Relaxed structures from a DFT study of Ga on Si's site next to interstitial Na in Si (Fd-3m)

They can include metastable forms and reference structures, such as a clean host or a free molecule. Learned potentials proposed many of the starting structures, and made any amorphous part.

A periodic cell (GaNaSi255), relaxed in HSE06:
257
Lattice="-10.8781 10.8781 10.8781 10.8781 -10.8781 10.8781 10.8781 10.8781 -10.8781" pbc="T T T"
Si 9.518 9.522 -9.516
Si 8.157 10.879 -8.158
Si 10.876 8.169 -8.148
Si 9.518 6.801 -6.795
Si 6.798 9.517 -6.8
Si 9.516 12.236 -6.797
Si 6.797 14.953 -6.796
Si 10.876 5.438 -5.438
Si 8.157 8.159 -5.438
Si 13.594 8.155 -5.439
Si 5.439 10.877 -5.44
Si 8.157 13.596 -5.437
Si 9.518 4.078 -4.079
Si 6.799 6.797 -4.08
Si 12.235 6.797 -4.079
Si 9.516 9.52 -4.081
Si 6.798 12.237 -4.08
Si 4.099 14.971 -4.082
Si 10.876 2.718 -2.719
Si 8.158 5.44 -2.722
Si 13.589 5.43 -2.72
Si 5.438 8.159 -2.723
Si 10.877 8.162 -2.725
Si 2.742 10.886 -2.703
Si 8.158 10.88 -2.721
Si 5.444 13.6 -2.717
Si 2.742 16.337 -2.723
Si 9.518 1.359 -1.359
Si 14.958 1.359 -1.361
Si 6.797 4.081 -1.364
Si 12.234 4.075 -1.359
Si 17.675 4.075 -1.358
Si 4.076 6.801 -1.364
Si 9.517 6.806 -1.368
Si 14.943 6.785 -1.355
Si 6.797 9.521 -1.364
Si 12.235 9.517 -1.359
Si 4.099 12.235 -1.346
Si 1.416 15.028 -1.289
Si 10.879 -0.001 -0.001
Si 2.711 2.719 -0.009
Si 8.155 2.722 -0.006
Si 13.596 2.715 0
Si 19.036 2.717 0.001
Si -0.002 5.426 0.011
Si 5.436 5.441 -0.006
Si 16.314 5.433 0.003
Si 10.876 5.45 -0.013
Si 2.717 8.161 -0.003
Si 8.159 8.166 -0.009
Si 13.592 8.156 0.002
Si 0.01 10.867 0.012
Si 5.452 10.879 0.011
Si 2.743 13.594 0.02
Si -0.004 16.346 0.029
Si 6.785 1.357 1.339
Si 4.065 4.084 1.346
Si 9.52 4.093 1.339
Si 6.793 6.812 1.346
Si 4.081 -1.358 1.361
Si 9.522 -1.362 1.36
Si 1.357 1.36 1.358
Si 12.239 1.356 1.36
Si 17.677 1.359 1.358
Si -1.361 4.071 1.367
Si 14.954 4.075 1.362
Si 1.357 6.8 1.357
Si 12.235 6.796 1.361
Si -1.362 9.514 1.366
Si 4.078 9.52 1.357
Si 9.517 9.52 1.358
Si 1.363 12.239 1.367
Si 6.807 12.238 1.367
Si -1.358 14.961 1.369
Si 4.092 14.962 1.373
Si 1.363 17.695 1.378
Si 5.442 -2.717 2.722
Si 2.716 0 2.716
Si 8.142 0.008 2.696
Si 13.63 -0.011 2.686
Si -0.001 2.714 2.723
Si 5.418 2.716 2.696
Si 10.87 2.736 2.696
Si 16.316 2.715 2.721
Si -2.719 5.43 2.727
Si 2.714 5.441 2.717
Si 13.595 5.436 2.722
Si 8.162 5.459 2.696
Si -0.001 8.155 2.722
Si 5.436 8.163 2.717
Si 10.878 8.161 2.716
Si -2.72 10.876 2.724
Si 2.722 10.878 2.722
Si 8.163 10.879 2.723
Si 0.001 13.598 2.724
Si 5.447 13.597 2.727
Si -2.719 16.319 2.724
Si 2.721 16.319 2.724
Si 12.333 -1.456 3.983
Si 9.5 1.377 4.015
Si 6.727 4.15 4.022
Si 4.081 -4.079 4.082
Si 9.522 -4.079 4.077
Si 1.36 -1.355 4.084
Si 6.807 -1.361 4.079
Si 4.072 1.361 4.075
Si 14.956 1.356 4.078
Si 1.356 4.08 4.078
Si 12.238 4.07 4.079
Si -1.361 6.797 4.081
Si 4.06 6.817 4.075
Si 9.516 6.805 4.075
Si 14.956 6.796 4.081
Si -4.081 9.517 4.082
Si 1.354 9.523 4.079
Si 6.797 9.521 4.078
Si 12.232 9.517 4.084
Si -1.358 12.235 4.081
Si 4.08 12.238 4.081
Si -4.069 14.946 4.08
Si 1.36 14.958 4.082
Ga 10.987 -0.11 5.329
Si 8.073 2.805 5.343
Si 10.879 -5.44 5.438
Si 13.631 -2.753 5.428
Si 8.142 -2.743 5.447
Si -0.002 0 5.439
Si 5.426 -0.011 5.428
Si 2.715 2.719 5.437
Si 13.62 2.736 5.447
Si -0.001 5.438 5.44
Si -5.427 5.45 5.44
Si 5.409 5.468 5.442
Si 10.888 5.451 5.428
Si -2.715 8.162 5.44
Si 2.709 8.169 5.441
Si 8.158 8.163 5.437
Si -5.439 10.879 5.44
Si -0.001 10.878 5.44
Si 5.439 10.879 5.44
Si -2.714 13.591 5.441
Si 2.715 13.592 5.44
Si -5.422 16.3 5.439
Si 5.427 16.304 5.44
Si 9.518 -6.799 6.798
Si 6.785 -4.1 6.796
Si 12.239 -4.079 6.795
Si 4.072 -1.364 6.8
Si 9.5 -1.424 6.816
Si 14.957 -1.362 6.795
Na 9.546 1.332 6.771
Si 1.358 1.357 6.796
Si 6.754 1.359 6.799
Si 12.301 1.377 6.817
Si -1.361 4.078 6.798
Si 4.069 4.083 6.796
Si 9.518 4.123 6.798
Si -4.071 6.806 6.799
Si 1.356 6.801 6.798
Si 6.794 6.808 6.796
Si 12.241 6.805 6.8
Si -6.798 9.52 6.799
Si -1.359 9.52 6.8
Si 4.077 9.521 6.798
Si 9.52 9.52 6.796
Si -4.079 12.237 6.799
Si 1.357 12.236 6.8
Si 6.799 12.238 6.798
Si 4.071 14.949 6.799
Si -6.798 14.956 6.798
Si 10.876 -8.158 8.157
Si 8.155 -5.445 8.161
Si 13.596 -5.439 8.155
Si 5.418 -2.743 8.155
Si 10.87 -2.743 8.175
Si 8.072 -0.096 8.244
Si 2.715 -0.002 8.159
Si -0.002 2.713 8.152
Si 5.424 2.727 8.166
Si 10.974 2.805 8.244
Si -2.718 5.44 8.158
Si 2.715 5.441 8.157
Si 8.151 5.454 8.166
Si -5.431 8.166 8.158
Si -0.001 8.159 8.16
Si 5.437 8.163 8.158
Si 10.88 8.163 8.159
Si -2.719 10.88 8.159
Si 2.718 10.878 8.16
Si 8.164 10.88 8.152
Si -5.441 13.597 8.156
Si 5.437 13.595 8.158
Si 9.518 -9.518 9.517
Si 12.234 -6.798 9.514
Si 9.52 -4.1 9.532
Si 12.238 -1.361 9.51
Si -1.361 1.359 9.517
Si 4.07 1.357 9.522
Si -4.076 4.081 9.52
Si 1.358 4.068 9.507
Si 6.797 4.08 9.519
Si -6.786 6.812 9.523
Si -1.359 6.797 9.517
Si 4.08 6.798 9.515
Si 9.52 6.808 9.522
Si -9.518 9.521 9.519
Si -4.076 9.521 9.519
Si 1.36 9.517 9.518
Si 6.809 9.519 9.507
Si -6.807 12.238 9.51
Si 6.727 -1.417 9.589
Si 9.518 1.359 9.562
Si 10.876 -10.877 10.877
Si 8.162 -2.743 10.898
Si -0.001 0.001 10.877
Si 5.409 0.003 10.907
Si -2.718 2.719 10.879
Si 2.715 2.718 10.88
Si 8.151 2.727 10.893
Si -5.434 5.441 10.881
Si 0 5.421 10.861
Si 5.438 5.44 10.879
Si -8.157 8.163 10.881
Si -2.716 8.159 10.878
Si 2.722 8.155 10.874
Si 8.159 8.163 10.88
Si -5.451 10.879 10.865
Si 5.456 10.878 10.861
Si 1.356 1.359 12.24
Si 6.795 1.357 12.247
Si -1.359 4.078 12.237
Si 4.08 4.075 12.237
Si -4.075 6.801 12.24
Si 1.36 6.772 12.211
Si 6.802 6.798 12.237
Si 4.105 9.517 12.211
Si 6.794 -4.093 12.251
Si 4.06 -1.364 12.256
Si 5.436 -2.722 13.602
Si 2.709 0.001 13.608
Si -0.001 2.72 13.598
Si 5.437 2.718 13.602
Si -2.716 5.439 13.599
Si 2.722 5.435 13.595
Si 0.011 8.125 13.564
Si 5.442 8.155 13.595
Si -1.359 1.361 14.96
Si 4.077 1.359 14.961
Si -4.076 4.08 14.961
Si 1.36 4.079 14.956
Si 4.105 6.772 14.956
Si 2.722 -2.717 16.317
Si -0.001 0.001 16.318
Si -2.719 2.72 16.319
Si 2.718 2.72 16.318
Si 1.357 1.361 17.675
Si 2.715 0.001 19.031

A periodic cell (GaNaSi255), relaxed in DD-r2SCAN (8.5% exact exchange):
257
Lattice="-10.8755 10.8755 10.8755 10.8755 -10.8755 10.8755 10.8755 10.8755 -10.8755" pbc="T T T"
Si 9.516 9.519 -9.514
Si 8.155 10.876 -8.156
Si 10.873 8.166 -8.147
Si 9.516 6.799 -6.794
Si 6.797 9.514 -6.799
Si 9.514 12.233 -6.795
Si 6.796 14.949 -6.794
Si 10.874 5.437 -5.437
Si 8.155 8.157 -5.437
Si 13.591 8.153 -5.438
Si 5.438 10.874 -5.439
Si 8.156 13.592 -5.436
Si 9.516 4.077 -4.078
Si 6.798 6.795 -4.079
Si 12.232 6.795 -4.078
Si 9.514 9.518 -4.08
Si 6.796 12.234 -4.079
Si 4.098 14.966 -4.081
Si 10.873 2.717 -2.718
Si 8.157 5.438 -2.721
Si 13.586 5.429 -2.72
Si 5.437 8.157 -2.723
Si 10.874 8.16 -2.724
Si 2.741 10.882 -2.704
Si 8.156 10.877 -2.721
Si 5.443 13.596 -2.717
Si 2.742 16.333 -2.723
Si 9.516 1.359 -1.359
Si 6.795 4.079 -1.364
Si 12.231 4.073 -1.359
Si 17.671 4.074 -1.358
Si 4.075 6.799 -1.364
Si 9.515 6.804 -1.368
Si 14.94 6.783 -1.355
Si 6.796 9.519 -1.364
Si 12.232 9.514 -1.359
Si 4.098 12.232 -1.347
Si 1.416 15.023 -1.29
Si 2.711 2.718 -0.009
Si 8.154 2.721 -0.005
Si 13.593 2.715 0
Si 19.032 2.716 0.001
Si -0.002 5.425 0.011
Si 5.435 5.44 -0.006
Si 10.874 5.448 -0.012
Si 16.31 5.431 0.002
Si 2.716 8.158 -0.003
Si 8.157 8.164 -0.009
Si 13.589 8.154 0.002
Si 0.01 10.864 0.013
Si 5.45 10.876 0.01
Si 2.742 13.59 0.02
Si -0.003 16.341 0.028
Si 6.784 1.357 1.34
Si 4.065 4.083 1.346
Si 9.518 4.091 1.34
Si 6.792 6.81 1.346
Si 4.08 -1.358 1.36
Si 1.357 1.36 1.358
Si 12.237 1.355 1.36
Si 17.673 1.358 1.358
Si -1.361 4.07 1.366
Si 14.951 4.073 1.362
Si 1.357 6.798 1.357
Si 12.232 6.794 1.36
Si -1.362 9.511 1.366
Si 4.077 9.518 1.357
Si 9.515 9.518 1.357
Si 1.363 12.236 1.366
Si 6.805 12.235 1.366
Si -1.357 14.957 1.369
Si 4.091 14.958 1.372
Si 1.363 17.69 1.377
Si 5.44 -2.717 2.721
Si 2.716 -0.001 2.715
Si 8.141 0.007 2.696
Si 13.625 -0.012 2.688
Si -0.001 2.713 2.722
Si 5.417 2.715 2.695
Si 10.868 2.734 2.696
Si 16.313 2.715 2.72
Si -2.719 5.429 2.726
Si 2.713 5.44 2.717
Si 13.592 5.434 2.721
Si 8.16 5.458 2.695
Si -0.001 8.153 2.722
Si 5.435 8.161 2.717
Si 10.875 8.159 2.715
Si -2.72 10.873 2.723
Si 2.722 10.875 2.722
Si 8.161 10.876 2.723
Si 0.002 13.594 2.723
Si 5.446 13.593 2.726
Si -2.718 16.314 2.723
Si 2.72 16.315 2.724
Si 12.323 -1.449 3.99
Si 9.501 1.373 4.016
Si 6.727 4.147 4.021
Si 4.08 -4.078 4.08
Si 1.359 -1.355 4.083
Si 6.805 -1.361 4.077
Si 4.071 1.361 4.074
Si 14.953 1.355 4.076
Si 1.356 4.079 4.077
Si 12.235 4.069 4.077
Si -1.36 6.795 4.08
Si 4.06 6.815 4.074
Si 9.514 6.804 4.074
Si 14.952 6.794 4.081
Si -4.08 9.514 4.081
Si 1.354 9.52 4.078
Si 6.796 9.518 4.077
Si 12.23 9.515 4.083
Si -1.358 12.232 4.08
Si 4.08 12.235 4.08
Si -4.069 14.943 4.079
Si 1.36 14.954 4.081
Ga 10.98 -0.106 5.332
Si 8.072 2.802 5.341
Si 10.876 -5.439 5.437
Si 13.625 -2.75 5.426
Si 8.141 -2.742 5.445
Si -0.002 0 5.438
Si 5.425 -0.011 5.427
Si 2.714 2.718 5.435
Si 13.617 2.733 5.445
Si -5.426 5.448 5.439
Si -0.001 5.437 5.439
Si 10.886 5.45 5.427
Si 5.409 5.466 5.441
Si -2.714 8.16 5.438
Si 2.708 8.166 5.439
Si 8.156 8.16 5.436
Si -5.438 10.876 5.439
Si -0.001 10.876 5.439
Si 5.438 10.876 5.439
Si -2.714 13.588 5.439
Si 2.714 13.589 5.438
Si -5.422 16.297 5.437
Si 5.427 16.3 5.439
Si 9.516 -6.797 6.797
Si 6.784 -4.099 6.795
Si 12.237 -4.079 6.793
Si 4.071 -1.364 6.799
Si 9.501 -1.423 6.811
Si 14.953 -1.362 6.793
Na 9.543 1.332 6.77
Si 1.357 1.357 6.795
Si 6.753 1.358 6.797
Si 12.297 1.373 6.811
Si -1.36 4.077 6.796
Si 4.069 4.082 6.795
Si 9.516 4.122 6.797
Si -4.071 6.804 6.798
Si 1.356 6.799 6.797
Si 6.793 6.806 6.795
Si 12.239 6.804 6.799
Si -6.796 9.518 6.798
Si -1.358 9.518 6.798
Si 4.076 9.519 6.797
Si 9.518 9.517 6.795
Si -4.078 12.234 6.798
Si 1.357 12.233 6.798
Si 6.798 12.235 6.797
Si 4.071 14.945 6.798
Si -6.797 14.952 6.796
Si 10.873 -8.157 8.155
Si 8.153 -5.444 8.159
Si 13.593 -5.438 8.153
Si 5.417 -2.743 8.153
Si 10.868 -2.742 8.172
Si 8.072 -0.097 8.241
Si 2.714 -0.003 8.157
Si -0.002 2.713 8.151
Si 5.422 2.726 8.164
Si 10.972 2.802 8.241
Si -2.717 5.438 8.156
Si 2.714 5.439 8.155
Si 8.149 5.452 8.164
Si -5.43 8.164 8.156
Si -0.001 8.157 8.157
Si 5.435 8.16 8.156
Si 10.877 8.16 8.157
Si -2.718 10.877 8.157
Si 2.718 10.876 8.158
Si 8.162 10.877 8.151
Si -5.44 13.594 8.154
Si 5.436 13.592 8.156
Si 9.516 -9.516 9.515
Si 12.231 -6.797 9.512
Si 9.518 -4.099 9.529
Si 12.235 -1.361 9.507
Si -1.361 1.358 9.515
Si 4.069 1.356 9.52
Si -4.074 4.079 9.517
Si 1.358 4.067 9.506
Si 6.796 4.079 9.517
Si -6.784 6.81 9.521
Si -1.359 6.795 9.515
Si 4.079 6.796 9.512
Si 9.518 6.806 9.52
Si -9.515 9.518 9.517
Si -4.074 9.519 9.517
Si 1.36 9.514 9.516
Si 6.807 9.516 9.506
Si -6.805 12.235 9.508
Si 4.079 12.234 9.515
Si 6.727 -1.417 9.586
Si 9.516 1.358 9.56
Si 10.874 -10.875 10.875
Si 8.16 -2.743 10.896
Si -0.001 0.001 10.875
Si 5.409 0.002 10.904
Si -2.717 2.718 10.876
Si 2.714 2.717 10.877
Si 8.149 2.725 10.89
Si -5.432 5.44 10.878
Si 0 5.421 10.859
Si 5.437 5.438 10.876
Si -8.155 8.161 10.878
Si -2.715 8.157 10.876
Si 2.721 8.153 10.872
Si 8.157 8.16 10.877
Si -5.449 10.876 10.863
Si 0.001 10.874 10.875
Si 5.453 10.874 10.859
Si 6.792 -4.092 12.248
Si 1.356 1.359 12.237
Si 6.793 1.356 12.244
Si -1.359 4.077 12.233
Si 4.079 4.074 12.234
Si -4.074 6.799 12.237
Si 1.36 6.772 12.21
Si 6.8 6.796 12.234
Si -1.356 9.513 12.235
Si 4.103 9.515 12.21
Si 4.06 -1.364 12.253
Si 5.435 -2.721 13.599
Si 2.708 0.001 13.604
Si -0.001 2.72 13.595
Si 5.435 2.717 13.599
Si -2.715 5.437 13.595
Si 2.721 5.434 13.591
Si 0.011 8.125 13.563
Si 5.441 8.153 13.591
Si -1.358 1.36 14.956
Si 4.076 1.359 14.957
Si -4.075 4.079 14.957
Si 1.36 4.078 14.953
Si -1.356 6.797 14.951
Si 4.103 6.772 14.953
Si 2.722 -2.716 16.313
Si -0.001 0.001 16.314
Si -2.718 2.719 16.315
Si 2.717 2.719 16.314
Si 1.357 1.36 17.671
Si 2.715 0 19.027

A periodic cell (GaNaSi255), relaxed in r2SCAN:
257
Lattice="-10.8885 10.8885 10.8885 10.8885 -10.8885 10.8885 10.8885 10.8885 -10.8885" pbc="T T T"
Si 9.527 9.53 -9.525
Si 10.886 8.176 -8.156
Si 8.165 10.889 -8.166
Si 9.527 6.807 -6.802
Si 6.805 9.526 -6.807
Si 9.526 12.247 -6.803
Si 6.804 14.967 -6.802
Si 10.887 5.443 -5.443
Si 8.165 8.167 -5.444
Si 13.607 8.163 -5.444
Si 5.444 10.887 -5.446
Si 8.165 13.608 -5.443
Si 9.527 4.082 -4.083
Si 6.806 6.803 -4.084
Si 12.247 6.803 -4.083
Si 9.526 9.529 -4.085
Si 6.804 12.249 -4.084
Si 4.102 14.984 -4.086
Si 10.886 2.72 -2.722
Si 8.166 5.445 -2.724
Si 13.602 5.435 -2.723
Si 5.443 8.167 -2.726
Si 10.887 8.17 -2.727
Si 2.744 10.895 -2.707
Si 8.165 10.89 -2.724
Si 5.449 13.613 -2.72
Si 2.745 16.353 -2.726
Si 9.527 1.36 -1.361
Si 6.803 4.084 -1.365
Si 12.246 4.078 -1.36
Si 17.692 4.078 -1.36
Si 4.08 6.807 -1.366
Si 9.526 6.812 -1.369
Si 14.958 6.791 -1.357
Si 6.804 9.53 -1.365
Si 12.246 9.526 -1.36
Si 9.526 12.249 -1.362
Si 4.103 12.247 -1.348
Si 1.418 15.041 -1.291
Si 10.889 -0.002 -0.001
Si 2.714 2.721 -0.009
Si 8.163 2.724 -0.005
Si 13.609 2.718 0
Si 19.055 2.719 0.001
Si -0.002 5.431 0.011
Si 5.441 5.446 -0.006
Si 16.33 5.438 0.002
Si 10.887 5.454 -0.013
Si 2.719 8.168 -0.003
Si 8.167 8.174 -0.009
Si 13.605 8.164 0.002
Si 0.01 10.877 0.013
Si 5.456 10.889 0.011
Si 2.745 13.606 0.02
Si -0.003 16.361 0.029
Si 6.792 1.358 1.341
Si 4.069 4.087 1.347
Si 9.529 4.096 1.341
Si 6.8 6.818 1.348
Si 4.085 -1.359 1.362
Si 1.359 1.361 1.359
Si 12.251 1.357 1.361
Si 17.694 1.36 1.36
Si -1.362 4.074 1.368
Si 14.969 4.078 1.363
Si 1.358 6.806 1.358
Si 12.247 6.802 1.362
Si -1.363 9.523 1.368
Si 4.082 9.529 1.358
Si 9.526 9.529 1.359
Si 6.813 12.249 1.368
Si 1.365 12.251 1.368
Si -1.359 14.975 1.37
Si 4.096 14.976 1.374
Si 1.365 17.711 1.379
Si 5.447 -2.72 2.724
Si 2.719 -0.001 2.719
Si 8.151 0.007 2.699
Si 13.641 -0.012 2.691
Si -0.001 2.717 2.726
Si 5.423 2.718 2.698
Si 10.881 2.737 2.699
Si 16.332 2.718 2.723
Si -2.722 5.435 2.73
Si 2.717 5.446 2.72
Si 13.608 5.441 2.724
Si 8.169 5.464 2.698
Si -0.001 8.163 2.725
Si 5.441 8.171 2.72
Si 10.888 8.169 2.719
Si -2.723 10.886 2.726
Si 2.725 10.888 2.725
Si 8.171 10.889 2.726
Si 0.001 13.61 2.726
Si 5.452 13.609 2.73
Si -2.722 16.334 2.726
Si 2.724 16.335 2.727
Si 12.338 -1.45 3.994
Si 9.513 1.374 4.02
Si 6.735 4.153 4.026
Si 4.085 -4.083 4.085
Si 1.361 -1.357 4.088
Si 6.813 -1.362 4.082
Si 4.076 1.362 4.079
Si 14.971 1.357 4.081
Si 1.358 4.084 4.082
Si 12.25 4.074 4.082
Si -1.362 6.803 4.085
Si 4.065 6.823 4.079
Si 9.525 6.812 4.079
Si 14.97 6.802 4.085
Si -4.085 9.526 4.086
Si 1.356 9.532 4.083
Si 6.804 9.53 4.082
Si 12.244 9.526 4.088
Si -1.359 12.247 4.085
Si 4.084 12.25 4.085
Si -4.073 14.961 4.084
Si 1.362 14.972 4.086
Ga 10.994 -0.107 5.338
Si 8.081 2.806 5.346
Si 10.889 -5.445 5.443
Si 13.641 -2.754 5.433
Si -0.002 0 5.445
Si 5.431 -0.011 5.433
Si 2.717 2.722 5.442
Si -0.001 5.443 5.445
Si -5.432 5.454 5.445
Si 5.415 5.473 5.447
Si 10.899 5.457 5.433
Si -2.718 8.17 5.445
Si 2.712 8.176 5.446
Si 8.166 8.17 5.442
Si -5.444 10.889 5.445
Si -0.001 10.889 5.446
Si 5.444 10.889 5.445
Si -2.717 13.604 5.446
Si 2.718 13.605 5.445
Si -5.429 16.316 5.444
Si 5.433 16.32 5.445
Si 8.151 -2.745 5.451
Si 13.633 2.737 5.451
Si 9.527 -6.805 6.805
Si 6.792 -4.104 6.803
Si 12.251 -4.084 6.801
Si 4.076 -1.366 6.807
Si 9.513 -1.424 6.819
Si 14.971 -1.364 6.801
Na 9.554 1.333 6.778
Si 1.359 1.358 6.803
Si 6.76 1.36 6.805
Si 12.312 1.374 6.819
Si -1.362 4.082 6.805
Si 4.073 4.086 6.803
Si 9.528 4.127 6.805
Si -4.075 6.812 6.806
Si 1.357 6.807 6.805
Si 6.801 6.814 6.803
Si 12.253 6.812 6.807
Si -6.804 9.529 6.806
Si -1.36 9.529 6.806
Si 4.081 9.53 6.805
Si 9.529 9.529 6.803
Si -4.083 12.249 6.806
Si 1.358 12.247 6.806
Si 6.806 12.25 6.805
Si -6.805 14.97 6.804
Si 4.076 14.963 6.806
Si 10.886 -8.166 8.164
Si 8.163 -5.45 8.169
Si 13.609 -5.444 8.162
Si 5.423 -2.746 8.162
Si 10.881 -2.745 8.181
Si 2.717 -0.003 8.166
Si -0.002 2.716 8.16
Si 5.429 2.729 8.174
Si -2.72 5.445 8.166
Si 2.717 5.446 8.165
Si 8.159 5.459 8.174
Si -5.436 8.174 8.165
Si -0.001 8.167 8.167
Si 5.442 8.17 8.165
Si 10.89 8.17 8.166
Si -2.721 10.89 8.167
Si 2.721 10.889 8.167
Si 8.171 10.889 8.161
Si -5.446 13.61 8.164
Si 5.443 13.608 8.166
Si 8.081 -0.099 8.251
Si 10.986 2.806 8.251
Si 9.527 -9.527 9.526
Si 12.246 -6.805 9.523
Si 9.529 -4.103 9.54
Si 12.25 -1.362 9.519
Si 4.073 1.358 9.531
Si -4.079 4.084 9.529
Si 1.36 4.072 9.517
Si 6.804 4.084 9.528
Si -6.792 6.818 9.532
Si -1.361 6.803 9.526
Si 4.084 6.804 9.524
Si 9.529 6.814 9.531
Si -9.527 9.53 9.528
Si -4.079 9.53 9.528
Si 1.362 9.526 9.527
Si 6.815 9.528 9.517
Si -6.813 12.25 9.519
Si 4.084 12.248 9.526
Si 6.735 -1.419 9.597
Si 9.527 1.36 9.572
Si 10.887 -10.888 10.888
Si 8.169 -2.746 10.909
Si -0.001 0.001 10.888
Si 5.415 0.002 10.917
Si -2.721 2.721 10.889
Si 2.717 2.721 10.89
Si 8.158 2.729 10.903
Si -5.439 5.446 10.891
Si 0 5.428 10.872
Si 5.443 5.444 10.889
Si -8.165 8.171 10.891
Si -2.719 8.167 10.888
Si 2.725 8.163 10.885
Si 8.167 8.17 10.89
Si -5.455 10.889 10.876
Si 5.46 10.887 10.872
Si -1.361 4.082 12.248
Si 4.084 4.079 12.249
Si 1.361 6.78 12.225
Si 6.808 6.804 12.249
Si -1.358 9.525 12.249
Si 4.107 9.526 12.225
Si 6.8 -4.097 12.263
Si 4.064 -1.366 12.268
Si 1.357 1.36 12.252
Si 6.801 1.358 12.259
Si -4.079 6.807 12.252
Si 5.441 -2.725 13.615
Si 2.711 0.001 13.621
Si -0.001 2.723 13.611
Si 5.442 2.721 13.615
Si -2.719 5.444 13.611
Si 2.725 5.44 13.608
Si 0.011 8.135 13.58
Si 5.447 8.163 13.608
Si -1.36 1.362 14.974
Si 4.08 1.36 14.975
Si -4.079 4.083 14.975
Si 1.362 4.083 14.97
Si -1.358 6.805 14.969
Si 4.108 6.78 14.971
Si 2.725 -2.72 16.333
Si -0.001 0.001 16.333
Si -2.721 2.722 16.334
Si 2.721 2.723 16.333
Si 1.358 1.362 17.692
Si 2.718 0 19.05
